Relaxed point defects in TlKAlInTe4 (P4/nbm)

Each is one defect in a periodic cell, named by the atoms that it adds and removes. Nearby atoms may have rearranged, and its site needn't be the most stable one. Unless it was free, the lattice is the bulk crystal's, which may come from another functional.

K in place of one Te atom (Al6In6K7Te23Tl6, charge +3), relaxed in r2SCAN+rVV10:
48
Lattice="0 8.5447 7.1015 8.5447 0 7.1015 8.5447 8.5447 -7.1015" pbc="T T T"
K 4.282 4.326 -3.52
K 8.618 8.482 -3.491
Te 7.139 5.858 -1.619
Te 11.433 7.116 -1.591
Te 10.097 11.397 -1.642
Tl 4.692 4.255 -0.023
Al 8.668 4.419 0.009
Tl 8.59 8.687 0.04
Al 12.824 8.547 0.148
Al 4.293 8.598 0.064
Al 8.624 12.895 0.059
Tl 12.691 12.921 0.09
Tl 8.683 16.973 0.068
Te 7.189 2.904 1.649
Te 2.836 1.51 1.653
Te 10.11 5.911 1.658
Te 5.704 7.049 1.678
Te 14.315 7.059 1.727
Te 11.325 10.048 1.714
Te 15.502 11.194 1.664
Te 7.117 11.392 1.652
Te 10.052 14.353 1.726
In 8.684 4.436 3.507
In 12.761 16.986 3.457
K 4.397 4.244 3.611
In 4.285 8.555 3.574
K 8.557 8.588 3.564
In 12.879 8.621 3.56
In 8.524 12.846 3.587
K 12.73 12.87 3.604
In 16.415 12.158 4.058
Te 9.958 2.747 5.414
Te 2.83 7.058 5.448
Te 5.766 10.051 5.439
Te 14.336 10.108 5.45
Te 5.712 1.465 5.488
Te 7.071 5.727 5.463
Te 11.416 7.164 5.471
Te 10.082 11.441 5.462
Te 15.67 14.384 5.479
Al 7.559 3.289 6.284
Al 4.304 8.558 7.081
Tl 8.588 8.968 7.052
Tl 12.94 12.881 7.156
K 9.76 5.416 7.955
Te 5.79 7.043 8.726
Te 11.349 10.035 8.811
K 8.5 8.641 10.681

K in place of one Te atom (Al6In6K7Te23Tl6, charge -1), loosely relaxed in r2SCAN+rVV10:
48
Lattice="0 8.5447 7.1015 8.5447 0 7.1015 8.5447 8.5447 -7.1015" pbc="T T T"
K 8.495 8.593 -3.569
Te 9.942 11.413 -1.777
Te 7.072 5.806 -1.657
Te 11.302 6.995 -1.641
Tl 8.632 8.744 -0.067
Al 8.52 12.831 -0.088
Tl 3.685 4.044 -0.017
Al 8.528 4.344 0.002
Al 12.757 8.461 0.032
Tl 16.946 8.547 -0.006
Al 4.315 8.58 -0.043
Tl 12.844 12.629 0.021
Te 2.723 1.313 1.648
Te 5.691 6.99 1.615
Te 15.658 11.281 1.599
Te 9.983 14.294 1.616
Te 7.072 2.877 1.68
Te 9.998 5.791 1.666
Te 14.248 6.992 1.67
Te 11.327 9.966 1.698
Te 7.09 11.334 1.663
K 8.495 8.501 3.515
K 12.852 12.748 3.543
In 8.522 12.87 3.54
K 4.433 4.144 3.627
In 8.592 4.317 3.61
In 4.403 8.548 3.587
In 12.855 8.498 3.572
K 4.297 12.805 3.587
In 12.787 16.995 3.563
Te 10.041 2.538 5.204
Te 2.827 6.951 5.335
Te 14.296 10.047 5.441
Te 5.67 1.409 5.473
Te 11.307 7.078 5.468
Te 9.961 11.355 5.451
Te 7.261 5.747 5.597
Te 5.712 10.006 5.553
Te 15.45 14.299 5.566
Al 4.198 8.405 7.098
Tl 8.347 8.761 7.073
Tl 12.889 12.804 7.13
Al 8.978 4.146 7.255
K 10.715 6.647 8.821
Te 5.68 6.947 8.755
Te 11.375 9.976 8.8
In 8.593 4.716 10.376
K 8.283 8.542 10.708

K in place of one Te atom (Al6In6K7Te23Tl6, charge +2, atomic moments summing to 0.5 μB), relaxed in r2SCAN+rVV10:
48
Lattice="0 8.5447 7.1015 8.5447 0 7.1015 8.5447 8.5447 -7.1015" pbc="T T T"
K 8.615 8.622 -3.487
Te 7.134 5.871 -1.627
Te 11.456 7.135 -1.603
Te 10.063 11.347 -1.566
Tl 4.671 4.152 -0.045
Al 8.657 4.418 -0.007
Tl 8.518 8.653 0.047
Al 8.571 12.843 0.053
Tl 12.653 12.819 0.115
Tl 8.549 16.922 0.086
Al 12.82 8.551 0.165
Te 7.179 2.896 1.629
Te 10.094 5.902 1.65
Te 5.621 6.975 1.649
Te 2.847 1.51 1.656
Te 11.351 10.065 1.743
Te 7.094 11.374 1.715
Te 10.029 14.342 1.711
Te 14.326 7.089 1.751
Te 15.718 11.398 1.835
In 8.668 4.422 3.512
K 8.533 8.572 3.548
K 4.333 4.221 3.635
K 12.803 4.31 3.572
In 4.213 8.472 3.555
In 12.951 8.697 3.593
In 8.54 12.872 3.588
K 12.885 12.862 3.614
In 0.213 4.46 3.661
Te 9.931 2.725 5.389
Te 7.047 5.693 5.45
Te 11.399 7.172 5.365
Te 5.722 9.995 5.388
Te 5.731 1.479 5.542
Te 2.802 7.019 5.485
Te 10.09 11.446 5.455
Te 15.635 14.328 5.524
Te 14.335 10.099 5.565
Al 7.566 3.285 6.403
Tl 8.523 8.955 7.03
Al 4.288 8.535 7.096
Al 12.801 8.571 7.111
Tl 12.909 12.816 7.166
K 9.875 5.499 7.713
Te 5.802 7.06 8.733
Te 11.285 9.965 8.799
In 4.274 8.497 10.579
K 8.488 8.566 10.702

Al in place of one Te atom (Al7In6K6Te23Tl6, charge +1), relaxed in r2SCAN+rVV10:
48
Lattice="0 8.5447 7.1015 8.5447 0 7.1015 8.5447 8.5447 -7.1015" pbc="T T T"
Tl 8.54 8.533 -7.024
K 8.578 8.646 -3.515
Te 7.095 5.799 -1.662
Te 11.422 7.032 -1.633
Te 10.013 11.435 -1.633
Tl 4.446 4.176 -0.068
Tl 8.505 8.613 -0.007
Tl 12.79 12.68 0.023
Al 12.826 8.5 0.083
Al 8.551 12.845 0.092
Te 7.119 2.775 1.548
Te 10.035 5.819 1.585
Te 5.643 6.961 1.622
Te 2.911 1.356 1.678
Te 11.338 9.995 1.699
Te 7.089 11.316 1.707
Te 15.9 11.621 1.737
Te 10.044 14.321 1.719
Te 14.291 7.077 1.773
In 8.574 4.305 3.408
K 4.238 4.144 3.496
K 12.808 4.292 3.52
In 4.245 8.44 3.549
K 8.536 8.526 3.5
In 12.779 8.529 3.627
In 8.547 12.833 3.56
K 12.915 12.757 3.579
In 12.924 17.06 3.629
In 0.277 4.814 3.806
Te 6.886 5.736 5.13
Te 10.051 2.83 5.322
Te 5.74 9.972 5.391
Te 10.062 11.36 5.429
Te 5.773 1.467 5.549
Te 2.827 6.999 5.496
Te 11.288 7.009 5.481
Te 14.256 10.012 5.51
Te 15.551 14.371 5.691
Al 8.33 4.206 6.679
Tl 8.65 8.752 6.984
Al 4.361 8.482 7.086
Al 12.758 8.497 7.101
Tl 12.867 12.752 7.149
Al 8.595 12.866 7.051
Al 8.594 5.931 8.519
Te 5.849 6.963 8.779
Te 11.296 9.932 8.806
K 8.518 8.681 10.762

Al in place of one Te atom (Al7In6K6Te23Tl6, charge +3), loosely relaxed in r2SCAN+rVV10:
48
Lattice="0 8.5447 7.1015 8.5447 0 7.1015 8.5447 8.5447 -7.1015" pbc="T T T"
K 4.341 4.281 -3.486
K 8.607 8.548 -3.511
Te 10.05 11.473 -1.929
Te 7.154 5.841 -1.617
Te 11.42 7.074 -1.583
Al 8.586 12.863 -0.201
Tl 8.56 8.67 -0.004
Tl 8.474 16.807 0.04
Tl 4.701 4.284 0.095
Al 8.659 4.417 0.052
Tl 12.528 12.753 0.074
Al 4.245 8.54 0.229
Al 12.785 8.51 0.155
Te 7.131 11.406 1.537
Te 9.986 14.31 1.603
Te 2.826 1.481 1.662
Te 10.111 5.906 1.72
Te 11.278 9.999 1.747
Te 7.225 2.946 1.798
Te 5.762 7.047 1.794
Te 14.267 7.018 1.752
Te 15.51 11.233 1.92
In 8.514 12.85 3.524
In 12.727 16.958 3.456
K 4.341 4.305 3.611
In 8.707 4.486 3.64
In 4.297 8.567 3.648
In 12.857 8.592 3.591
K 8.517 8.654 3.593
K 12.826 12.849 3.594
Te 15.764 14.292 5.136
Te 5.677 1.437 5.492
Te 2.834 7.058 5.477
Te 5.772 10.071 5.504
Te 10.061 11.467 5.457
Te 14.206 9.943 5.584
Te 9.956 2.925 5.76
Te 7.247 5.745 5.815
Te 11.251 7.014 5.786
Al 7.387 3.144 6.54
Al 4.298 8.546 7.122
Tl 8.599 9.01 7.15
Tl 12.92 12.818 7.114
Al 9.611 5.258 7.28
Te 5.77 7.034 8.742
Te 11.341 10.076 8.923
In 8.838 4.515 10.123
K 8.575 8.607 10.684

Al in place of one Te atom (Al7In6K6Te23Tl6, charge +5), relaxed in r2SCAN+rVV10:
48
Lattice="0 8.5447 7.1015 8.5447 0 7.1015 8.5447 8.5447 -7.1015" pbc="T T T"
K 8.649 8.5 -3.431
In 8.203 12.482 -3.212
Te 7.131 5.865 -1.59
Te 11.448 7.103 -1.557
Te 10.067 11.346 -1.577
Tl 4.647 4.316 0.042
Al 8.644 4.393 -0.001
Tl 8.522 8.596 0.073
Al 12.847 8.564 0.125
Al 8.589 12.86 0.094
Tl 8.639 16.889 0.136
Tl 12.595 12.859 0.159
Al 4.334 8.62 0.298
Te 7.099 2.819 1.627
Te 2.823 1.499 1.68
Te 10.085 5.883 1.701
Te 14.33 7.057 1.714
Te 11.319 10.047 1.708
Te 7.103 11.373 1.697
Te 10.034 14.344 1.742
Te 5.741 7.013 1.812
Te 15.499 11.19 1.829
In 8.498 4.377 3.362
In 13.057 8.792 3.456
In 12.717 16.946 3.452
K 4.163 4.263 3.587
K 8.569 8.706 3.569
K 4.408 12.855 3.57
In 8.521 12.851 3.615
In 4.299 8.547 3.679
K 12.779 12.884 3.657
Te 5.742 1.503 5.47
Te 2.851 7.049 5.53
Te 11.484 7.216 5.53
Te 5.785 10.064 5.512
Te 10.1 11.443 5.482
Te 15.634 14.354 5.531
Te 9.992 2.885 5.572
Te 14.265 10.027 5.616
Te 7.159 5.807 5.662
Al 9.72 5.441 5.858
Al 7.469 3.227 6.477
Al 4.324 8.561 7.148
Tl 8.676 8.966 7.119
Tl 12.871 12.814 7.187
Te 5.804 7.024 8.76
Te 11.326 10.044 8.946
K 8.54 8.448 10.676

Al in place of one Te atom (Al7In6K6Te23Tl6, charge -1), loosely relaxed in r2SCAN+rVV10:
48
Lattice="0 8.5447 7.1015 8.5447 0 7.1015 8.5447 8.5447 -7.1015" pbc="T T T"
K 8.517 8.575 -3.546
Te 9.966 11.44 -1.797
Te 7.069 5.828 -1.618
Te 11.316 7.06 -1.634
Al 8.555 12.837 -0.081
Tl 3.986 4.143 0.013
Al 8.537 4.371 0.046
Al 4.258 8.523 0.049
Al 12.791 8.527 0.022
Tl 8.597 8.734 -0.013
Tl 12.956 12.647 0.024
Te 2.761 1.399 1.641
Te 14.262 6.99 1.618
Te 10.009 14.3 1.626
Te 7.069 2.902 1.723
Te 10.002 5.823 1.72
Te 5.662 6.985 1.699
Te 11.37 10.004 1.702
Te 15.71 11.251 1.696
Te 7.121 11.363 1.663
K 4.289 4.242 3.589
In 12.79 8.4 3.587
In 4.236 8.527 3.568
K 8.493 8.566 3.598
K 4.329 12.81 3.569
K 12.858 12.772 3.558
In 8.529 12.91 3.561
In 12.784 17.056 3.567
In 8.567 4.353 3.655
Te 10.089 2.566 5.212
Te 5.715 1.452 5.442
Te 2.824 6.968 5.419
Te 5.716 9.981 5.472
Te 14.234 9.98 5.475
Te 10.007 11.458 5.455
Te 15.551 14.33 5.496
Te 11.268 7.021 5.596
Te 7.344 5.751 5.766
Al 4.246 8.466 7.094
Tl 8.554 8.802 7.144
Tl 12.877 12.764 7.117
Tl 16.969 16.986 7.073
Al 8.958 3.839 7.225
Al 9.679 6.181 8.045
Te 5.688 7.011 8.78
Te 11.358 10.03 8.777
In 8.705 4.768 10.385
K 8.474 8.483 10.621

Al in place of one Te atom (Al7In6K6Te23Tl6, charge -3), relaxed in r2SCAN+rVV10:
48
Lattice="0 8.5447 7.1015 8.5447 0 7.1015 8.5447 8.5447 -7.1015" pbc="T T T"
K 8.442 8.64 -3.559
K 4.285 4.275 -3.454
Te 7.082 5.801 -1.654
Te 11.333 7.033 -1.67
Te 9.987 11.371 -1.707
Al 8.58 12.868 -0.079
Al 12.785 8.5 0.015
Tl 8.543 8.693 0.007
Tl 12.865 12.661 0.022
Al 4.25 8.537 0.092
Tl 3.936 4.252 0.151
Te 14.317 6.954 1.522
Te 7.062 2.777 1.614
Te 10.021 14.356 1.616
Te 2.731 1.429 1.685
Te 9.975 5.759 1.651
Te 5.767 7.083 1.699
Te 11.38 9.942 1.722
Te 7.134 11.399 1.65
Te 15.695 11.416 1.658
In 0.395 4.682 3.274
In 8.471 4.273 3.532
In 8.583 12.917 3.539
In 12.787 17.053 3.54
K 4.247 4.28 3.558
In 12.741 8.194 3.615
In 4.237 8.542 3.563
K 12.926 12.735 3.564
K 8.515 8.573 3.666
Te 6.964 5.763 5.338
Te 5.684 1.463 5.439
Te 9.962 2.8 5.36
Te 2.77 7.037 5.421
Te 10.016 11.385 5.404
Te 15.681 14.34 5.393
Te 14.203 9.944 5.457
Te 5.657 10.025 5.472
Te 11.264 6.899 5.814
Tl 8.427 0.131 7.076
Al 4.199 8.509 7.103
Tl 12.883 12.745 7.12
Al 8.529 12.818 7.078
Al 8.64 4.473 7.153
Tl 8.492 8.319 7.213
Al 10.11 6.142 8.437
Te 5.671 7.013 8.745
Te 11.37 10.097 8.787
K 8.549 8.578 10.667

Al in place of one Te atom (Al7In6K6Te23Tl6, charge +2, atomic moments summing to 0.5 μB), relaxed in r2SCAN+rVV10:
48
Lattice="0 8.5447 7.1015 8.5447 0 7.1015 8.5447 8.5447 -7.1015" pbc="T T T"
K 4.333 4.29 -3.516
K 8.598 8.567 -3.516
Te 10 11.469 -1.876
Te 7.154 5.857 -1.608
Te 11.421 7.093 -1.585
Al 8.566 12.861 -0.148
Tl 8.597 8.738 -0.019
Tl 4.65 4.3 0.065
Al 8.651 4.414 0.052
Tl 12.504 12.694 0.073
Tl 8.457 16.827 0.051
Al 4.265 8.546 0.155
Al 12.81 8.526 0.151
Te 7.123 11.39 1.59
Te 9.991 14.309 1.634
Te 2.83 1.487 1.665
Te 10.103 5.89 1.727
Te 14.31 7.008 1.696
Te 7.204 2.93 1.772
Te 5.75 7.042 1.76
Te 11.324 9.997 1.753
Te 15.529 11.243 1.938
In 8.513 12.85 3.549
In 12.739 16.973 3.461
K 4.301 4.309 3.605
In 8.684 4.46 3.632
In 4.286 8.538 3.63
In 12.848 8.483 3.622
K 8.541 8.634 3.575
K 12.83 12.829 3.59
Te 15.676 14.336 5.301
Te 5.694 1.461 5.49
Te 2.835 7.042 5.481
Te 5.763 10.052 5.486
Te 10.062 11.461 5.472
Te 14.23 9.978 5.556
Te 9.943 2.896 5.706
Te 11.303 7.009 5.661
Te 7.236 5.732 5.788
Al 7.42 3.167 6.573
Al 4.294 8.542 7.123
Tl 8.612 8.972 7.135
Tl 12.969 12.835 7.11
Al 9.671 5.297 7.313
Te 5.772 7.035 8.747
Te 11.347 10.045 8.89
In 8.787 4.648 10.198
K 8.578 8.565 10.686

Al in place of one Te atom (Al7In6K6Te23Tl6, charge +4, atomic moments summing to 0.4 μB), relaxed in r2SCAN+rVV10:
48
Lattice="0 8.5447 7.1015 8.5447 0 7.1015 8.5447 8.5447 -7.1015" pbc="T T T"
K 4.361 4.326 -3.52
K 8.626 8.513 -3.448
In 8.265 12.524 -3.296
Te 7.123 5.862 -1.597
Te 11.448 7.112 -1.581
Te 10.082 11.364 -1.61
Tl 4.642 4.284 0.049
Al 8.638 4.405 0.019
Tl 8.506 8.614 0.063
Al 12.834 8.562 0.126
Al 8.585 12.857 0.065
Tl 12.629 12.884 0.136
Tl 8.634 16.902 0.109
Al 4.279 8.579 0.192
Te 2.823 1.501 1.671
Te 7.146 2.877 1.684
Te 10.101 5.909 1.673
Te 14.322 7.06 1.708
Te 11.322 10.046 1.709
Te 7.097 11.379 1.681
Te 10.025 14.339 1.723
Te 5.723 7.028 1.758
Te 15.509 11.206 1.795
In 12.737 16.962 3.443
In 8.625 4.426 3.451
In 12.968 8.698 3.509
K 4.218 4.283 3.581
In 4.292 8.551 3.638
K 8.553 8.668 3.575
In 8.513 12.855 3.604
K 12.778 12.865 3.644
Te 5.727 1.493 5.46
Te 9.995 2.889 5.524
Te 2.846 7.051 5.506
Te 11.395 7.167 5.517
Te 5.768 10.059 5.489
Te 10.078 11.451 5.479
Te 15.643 14.348 5.487
Te 7.238 5.768 5.617
Te 14.262 10.027 5.576
Al 7.492 3.219 6.425
Al 9.769 5.375 6.62
Al 4.317 8.558 7.132
Tl 8.621 8.968 7.115
Tl 12.865 12.807 7.174
Te 5.798 7.029 8.755
Te 11.329 10.042 8.898
K 8.554 8.48 10.662

Al in place of one Te atom (Al7In6K6Te23Tl6, charge -2, atomic moments summing to 0.3 μB), relaxed in r2SCAN+rVV10:
48
Lattice="0 8.5447 7.1015 8.5447 0 7.1015 8.5447 8.5447 -7.1015" pbc="T T T"
K 8.47 8.664 -3.57
K 4.28 4.226 -3.469
In 12.784 8.528 -3.548
Te 7.116 5.802 -1.663
Te 11.327 7.041 -1.662
Te 9.942 11.431 -1.735
Al 8.549 12.888 -0.061
Al 12.778 8.497 0.021
Tl 8.553 8.703 -0.024
Tl 12.796 12.67 0.023
Tl 4.163 4.298 0.108
Al 4.252 8.498 0.072
Te 7.069 2.774 1.617
Te 14.283 6.966 1.587
Te 10.002 14.352 1.639
Te 2.757 1.457 1.683
Te 9.982 5.754 1.652
Te 5.808 7.064 1.663
Te 11.357 9.943 1.73
Te 7.113 11.389 1.652
Te 15.687 11.474 1.673
In 8.499 4.26 3.531
In 8.584 12.874 3.544
K 4.237 4.25 3.567
In 12.787 8.311 3.6
In 4.265 8.459 3.561
K 8.519 8.569 3.601
K 12.898 12.753 3.572
Te 6.944 5.776 5.301
Te 9.964 2.839 5.415
Te 2.764 7.027 5.445
Te 10.011 11.344 5.421
Te 5.681 1.47 5.464
Te 5.678 9.983 5.455
Te 14.208 9.956 5.469
Te 15.595 14.407 5.501
Te 11.306 6.926 5.653
Tl 8.442 0.193 7.101
Al 8.552 4.522 7.117
Al 4.201 8.516 7.11
Tl 12.832 12.741 7.131
Al 8.543 12.812 7.082
Tl 8.464 8.222 7.165
Al 10.302 5.91 8.433
Te 5.657 7.009 8.759
Te 11.347 9.994 8.803
In 8.788 4.802 10.447
K 8.551 8.581 10.676

Al in place of one K atom (Al7In6K5Te24Tl6, charge +2), relaxed in r2SCAN+rVV10:
48
Lattice="0 8.5447 7.1015 8.5447 0 7.1015 8.5447 8.5447 -7.1015" pbc="T T T"
Al 9.724 7.367 -3.542
Te 7.547 6.199 -2.072
Te 11.551 6.914 -1.66
Te 9.997 11.4 -1.631
Al 8.667 4.503 -0.086
Tl 8.498 8.771 -0.08
Al 8.405 12.813 -0.085
Tl 4.032 4.472 0.01
Tl 16.889 8.643 0.041
Al 12.83 8.666 0.062
Te 7.058 3.045 1.487
Te 10.055 5.891 1.646
Te 14.252 7.051 1.58
Te 6.997 11.32 1.619
Te 15.641 11.379 1.609
Te 5.692 7.098 1.666
Te 11.336 10.031 1.707
Te 10.125 14.11 1.655
Te 2.341 0.992 2.097
K 4.245 4.301 3.52
In 8.537 4.373 3.49
K 8.5 8.539 3.528
In 8.592 12.559 3.49
K 12.787 4.296 3.561
In 4.214 8.533 3.602
In 12.878 8.511 3.557
K 12.951 12.683 3.551
Te 9.963 2.88 5.416
Te 7.057 5.86 5.383
Te 2.684 6.996 5.416
Te 11.34 7.091 5.442
Te 15.62 14.364 5.397
Te 5.745 1.559 5.455
Te 14.273 10.012 5.475
Te 10.042 11.344 5.475
Te 5.459 10.052 5.633
Al 8.504 4.377 7.049
Tl 4.397 4.27 7.062
Al 12.755 8.577 7.14
Tl 8.359 8.7 7.086
Tl 12.781 12.63 7.145
Al 4.012 8.4 7.176
Te 9.959 5.836 8.74
Te 5.715 6.998 8.69
Te 11.28 10.022 8.813
In 8.556 4.283 10.62
K 8.561 8.646 10.647
In 4.54 8.462 10.699

Al in place of one K atom (Al7In6K5Te24Tl6, charge +1, atomic moments summing to 0.5 μB), relaxed in r2SCAN+rVV10:
48
Lattice="0 8.5447 7.1015 8.5447 0 7.1015 8.5447 8.5447 -7.1015" pbc="T T T"
Al 9.422 7.702 -3.536
Te 7.292 5.98 -1.849
Te 11.42 6.977 -1.716
Te 10.02 11.419 -1.639
Tl 8.467 8.733 -0.152
Al 8.581 4.389 -0.052
Tl 4.128 4.351 0.011
Al 12.778 8.597 0.03
Al 8.479 12.871 -0.05
Tl 16.924 8.643 0.114
Te 7.064 2.905 1.576
Te 10.015 5.817 1.636
Te 14.224 7.023 1.589
Te 5.706 7.06 1.637
Te 7.053 11.352 1.609
Te 15.641 11.375 1.634
Te 11.323 10.008 1.695
Te 10.064 14.271 1.7
Te 2.594 1.254 1.866
K 4.259 4.277 3.532
In 8.547 4.323 3.516
K 8.508 8.544 3.501
In 8.556 12.681 3.527
K 12.896 12.733 3.548
K 12.811 4.281 3.561
In 4.258 8.515 3.569
In 12.853 8.502 3.55
Te 9.987 2.843 5.435
Te 7.076 5.819 5.404
Te 2.764 7.028 5.439
Te 11.338 7.06 5.441
Te 10.029 11.345 5.449
Te 15.626 14.367 5.412
Te 5.724 1.51 5.473
Te 5.613 10.041 5.52
Te 14.253 10.016 5.454
Tl 4.376 4.256 7.088
Al 8.528 4.343 7.073
Al 4.145 8.493 7.137
Al 12.766 8.551 7.115
Tl 8.442 8.651 7.085
Tl 12.788 12.668 7.124
Te 9.987 5.813 8.743
Te 5.735 7.016 8.709
Te 11.313 10.01 8.797
In 8.555 4.295 10.633
In 4.45 8.502 10.658
K 8.564 8.606 10.682

Al in place of one Tl atom (Al7In6K6Te24Tl5, charge +2), relaxed in r2SCAN+rVV10:
48
Lattice="0 8.5447 7.1015 8.5447 0 7.1015 8.5447 8.5447 -7.1015" pbc="T T T"
K 8.567 8.734 -3.552
Te 7.002 5.908 -1.66
Te 11.288 7.046 -1.725
Te 10.17 11.386 -1.65
Al 8.523 4.381 -0.069
Al 8.468 12.675 -0.121
Tl 4.3 4.205 0.019
Al 4.27 8.517 0.017
Tl 8.449 8.513 0.001
Al 12.559 8.428 0.082
Te 9.477 14.772 1.257
Te 7.153 2.834 1.611
Te 9.985 5.816 1.622
Te 5.76 7.047 1.637
Te 11.269 10.093 1.644
Te 7.061 11.346 1.638
Te 15.734 11.397 1.702
Te 2.994 1.493 1.836
Te 13.92 6.871 1.78
In 0.332 4.239 3.426
In 8.354 13.072 3.44
In 8.625 4.26 3.547
K 4.409 4.359 3.521
K 12.767 12.827 3.46
In 4.349 8.546 3.568
K 8.521 8.588 3.555
In 12.689 8.778 3.646
K 4.176 12.683 3.618
In 12.994 16.976 3.623
Te 9.947 11.551 5.233
Te 15.494 14.058 5.276
Te 7.16 5.791 5.434
Te 11.361 7.094 5.412
Te 10.024 2.761 5.472
Te 2.89 7.101 5.477
Te 5.783 10.062 5.461
Te 14.287 10.076 5.486
Te 6.096 0.988 5.856
Al 8.632 4.309 7.085
Tl 4.572 4.409 7.053
Al 4.329 8.594 7.142
Tl 8.575 8.7 7.073
Tl 12.606 12.637 7.097
Al 15.804 15.886 7.121
Te 10.109 5.866 8.687
Te 5.824 7.027 8.733
Te 11.345 9.981 8.769
K 8.696 8.54 10.706

Al in place of one Tl atom (Al7In6K6Te24Tl5, charge +1, atomic moments summing to 0.4 μB), relaxed in r2SCAN+rVV10:
48
Lattice="0 8.5447 7.1015 8.5447 0 7.1015 8.5447 8.5447 -7.1015" pbc="T T T"
K 8.556 8.676 -3.6
Te 7.062 5.852 -1.671
Te 11.293 7.049 -1.718
Te 10.077 11.374 -1.669
Tl 4.29 4.192 0.018
Al 8.541 4.343 -0.041
Al 4.268 8.521 0.009
Tl 8.46 8.537 -0.017
Al 12.63 8.495 0.006
Al 8.506 12.735 -0.047
Te 9.748 14.541 1.459
Te 7.136 2.822 1.635
Te 10.007 5.807 1.629
Te 5.737 7.031 1.639
Te 7.058 11.338 1.65
Te 2.862 1.479 1.719
Te 14.101 6.972 1.66
Te 11.281 10.052 1.654
Te 15.689 11.374 1.675
In 0.164 4.293 3.479
K 4.369 4.277 3.543
K 12.768 12.845 3.494
In 8.469 12.959 3.482
In 8.61 4.28 3.55
In 4.31 8.516 3.567
K 8.521 8.565 3.554
In 12.764 8.684 3.591
K 4.238 12.736 3.592
Te 9.975 11.445 5.333
Te 10.032 2.783 5.45
Te 7.132 5.777 5.441
Te 11.378 7.077 5.407
Te 15.558 14.227 5.399
Te 2.845 7.054 5.459
Te 5.749 10.025 5.461
Te 14.284 10.063 5.47
Te 5.882 1.248 5.628
Tl 4.448 4.311 7.079
Al 8.607 4.289 7.083
Al 4.272 8.548 7.123
Tl 8.523 8.626 7.105
Tl 12.647 12.663 7.102
Al 16.177 16.274 7.127
Te 10.062 5.829 8.712
Te 5.758 7.032 8.754
Te 11.342 9.98 8.769
In 4.334 8.518 10.668
K 8.634 8.571 10.733

Tl in place of one Te atom (Al6In6K6Te23Tl7, charge +1), relaxed in r2SCAN+rVV10:
48
Lattice="0 8.5447 7.1015 8.5447 0 7.1015 8.5447 8.5447 -7.1015" pbc="T T T"
K 8.584 8.671 -3.514
Te 7.136 5.87 -1.623
Te 11.431 7.137 -1.606
Te 10 11.403 -1.615
Tl 4.615 4.216 -0.037
Al 8.633 4.389 -0.005
Al 4.248 8.529 0.046
Tl 8.577 8.727 0.019
Al 8.529 12.842 0.016
Tl 12.578 12.731 0.1
Tl 8.47 16.894 0.078
Al 12.804 8.541 0.167
Te 7.148 2.871 1.625
Te 2.831 1.517 1.667
Te 10.071 5.869 1.658
Te 5.648 6.977 1.691
Te 7.074 11.36 1.719
Te 9.999 14.331 1.706
Te 14.298 7.057 1.757
Te 11.352 10.038 1.784
Te 15.83 11.517 1.881
In 8.636 4.382 3.508
K 8.516 8.545 3.546
K 4.274 4.26 3.616
K 12.788 4.267 3.563
In 0.488 4.927 3.575
In 4.187 8.451 3.58
In 12.914 8.609 3.629
K 12.944 12.842 3.596
In 8.522 12.86 3.582
Te 9.905 2.651 5.342
Te 11.366 7.09 5.442
Te 5.707 9.985 5.396
Te 10.072 11.434 5.449
Te 7.065 5.675 5.472
Te 2.794 7.023 5.53
Te 5.716 1.488 5.553
Te 14.297 10.054 5.578
Te 15.578 14.346 5.566
Al 7.566 3.261 6.464
Tl 8.543 8.864 7.047
Al 4.281 8.546 7.131
Tl 12.925 12.816 7.154
Tl 9.81 5.199 7.665
Te 5.774 7.049 8.748
Te 11.281 9.949 8.81
In 4.271 8.514 10.589
K 8.481 8.509 10.653

Tl in place of one Te atom (Al6In6K6Te23Tl7, charge +3), loosely relaxed in r2SCAN+rVV10:
48
Lattice="0 8.5447 7.1015 8.5447 0 7.1015 8.5447 8.5447 -7.1015" pbc="T T T"
K 4.283 4.323 -3.501
K 8.595 8.531 -3.483
Te 7.126 5.863 -1.61
Te 11.434 7.141 -1.597
Te 10.094 11.399 -1.647
Tl 4.69 4.245 0.018
Al 8.639 4.408 0.022
Al 8.593 12.879 0.045
Al 4.272 8.581 0.074
Al 12.816 8.561 0.15
Tl 8.517 8.661 0.051
Tl 12.662 12.922 0.103
Tl 8.676 16.937 0.072
Te 2.829 1.512 1.651
Te 7.182 2.898 1.693
Te 10.099 5.913 1.653
Te 5.703 7.047 1.697
Te 14.302 7.06 1.722
Te 11.314 10.049 1.726
Te 15.53 11.223 1.714
Te 7.099 11.395 1.658
Te 10.03 14.341 1.717
In 8.67 4.459 3.515
In 12.766 17.002 3.452
K 4.328 4.302 3.592
In 4.279 8.556 3.584
K 8.537 8.604 3.579
In 12.863 8.602 3.583
In 8.513 12.848 3.598
K 12.776 12.851 3.625
In 16.781 12.521 3.773
Te 9.966 2.781 5.443
Te 5.712 1.479 5.482
Te 7.128 5.727 5.542
Te 2.83 7.056 5.463
Te 11.356 7.136 5.506
Te 5.761 10.048 5.452
Te 14.287 10.062 5.498
Te 10.061 11.436 5.476
Te 15.662 14.379 5.457
Al 7.539 3.257 6.328
Al 4.309 8.557 7.097
Tl 8.598 8.915 7.094
Tl 12.886 12.826 7.166
Tl 9.862 5.273 7.653
Te 5.788 7.039 8.735
Te 11.334 10.031 8.831
K 8.568 8.537 10.643
